Relaxed structures: ScOBr on CdI2

In the stack, the two sheets are strained by up to about 3% to share a cell.

The stack (Br26Cd12I24O26Sc26), relaxed in r2SCAN+rVV10:
114
Lattice="12.564 0 0 0.145 14.7354 0 0 0 26.9366" pbc="T T F"
I 0.024 2.456 6.988
I 4.213 2.456 6.989
I 8.402 2.456 6.99
I 2.155 6.138 6.987
I 6.343 6.139 6.988
I 10.531 6.139 6.988
I 4.284 9.822 6.986
I 8.474 9.823 6.988
I 12.659 9.823 6.985
I 2.227 13.507 6.987
I 6.416 13.508 6.987
I 10.603 13.508 6.988
Cd -0.001 0.001 8.726
Cd 4.189 0.001 8.726
Cd 8.374 -0.001 8.728
Cd 2.128 3.685 8.727
Cd 6.319 3.684 8.727
Cd 10.508 3.684 8.729
Cd 0.072 7.368 8.725
Cd 4.262 7.367 8.725
Cd 8.448 7.367 8.727
Cd 2.2 11.052 8.722
Cd 6.392 11.051 8.724
Cd 10.58 11.051 8.725
I 2.169 8.594 10.447
I 4.316 12.284 10.445
I 2.112 1.224 10.467
I 6.3 1.232 10.473
I 10.485 1.225 10.479
I 4.231 4.916 10.47
I 8.421 4.915 10.48
I 12.607 4.908 10.474
I 6.362 8.606 10.459
I 10.548 8.593 10.468
I 0.123 12.27 10.455
I 8.501 12.283 10.467
Br 4.66 0.734 14.131
Br 0.803 1.875 14.135
Br 9.517 3.005 14.129
Br 5.67 4.133 14.132
Br 1.813 5.272 14.13
Br 10.521 6.402 14.126
Br 6.668 7.528 14.142
Br 11.523 9.811 14.132
Br 7.661 10.933 14.131
Br 12.517 13.214 14.146
Br 8.664 14.34 14.126
Br 2.82 8.672 14.153
Br 3.803 12.069 14.153
Sc 0.309 0.172 16.121
Sc 9.017 1.303 16.116
Sc 5.162 2.437 16.116
Sc 1.307 3.571 16.117
Sc 10.017 4.703 16.115
Sc 6.164 5.836 16.118
Sc 2.311 6.97 16.119
Sc 11.021 8.104 16.116
Sc 7.167 9.237 16.119
Sc 3.313 10.372 16.124
Sc 12.021 11.506 16.12
Sc 8.166 12.637 16.116
Sc 4.309 13.773 16.12
O 10.946 0.737 16.744
O 7.091 1.871 16.741
O 3.236 3.004 16.741
O 11.946 4.137 16.742
O 8.092 5.272 16.743
O 4.237 6.404 16.742
O 0.382 7.537 16.742
O 9.094 8.672 16.743
O 5.239 9.804 16.742
O 1.383 10.937 16.743
O 10.091 12.072 16.741
O 6.237 13.204 16.742
O 2.382 14.339 16.742
O 4.665 0.738 17.318
O 0.809 1.872 17.32
O 9.518 3.004 17.317
O 5.664 4.136 17.319
O 1.81 5.271 17.318
O 10.52 6.404 17.317
O 6.665 7.536 17.32
O 2.811 8.671 17.321
O 11.52 9.804 17.318
O 7.666 10.937 17.318
O 3.811 12.073 17.322
O 12.518 13.204 17.32
O 8.664 14.339 17.318
Sc 6.591 0.171 17.942
Sc 2.735 1.303 17.943
Sc 11.443 2.437 17.943
Sc 7.589 3.571 17.942
Sc 3.736 4.704 17.943
Sc 12.445 5.837 17.943
Sc 8.592 6.971 17.943
Sc 4.738 8.104 17.943
Sc 0.885 9.237 17.943
Sc 9.595 10.372 17.943
Sc 5.739 11.506 17.943
Sc 1.884 12.637 17.943
Sc 10.592 13.772 17.943
Br 10.947 0.737 19.925
Br 7.092 1.87 19.925
Br 3.236 3.004 19.925
Br 11.947 4.137 19.924
Br 8.091 5.27 19.925
Br 4.238 6.403 19.925
Br 0.382 7.537 19.925
Br 9.093 8.671 19.926
Br 5.236 9.805 19.924
Br 1.382 10.939 19.926
Br 10.092 12.072 19.924
Br 6.237 13.204 19.925
Br 2.382 14.339 19.925
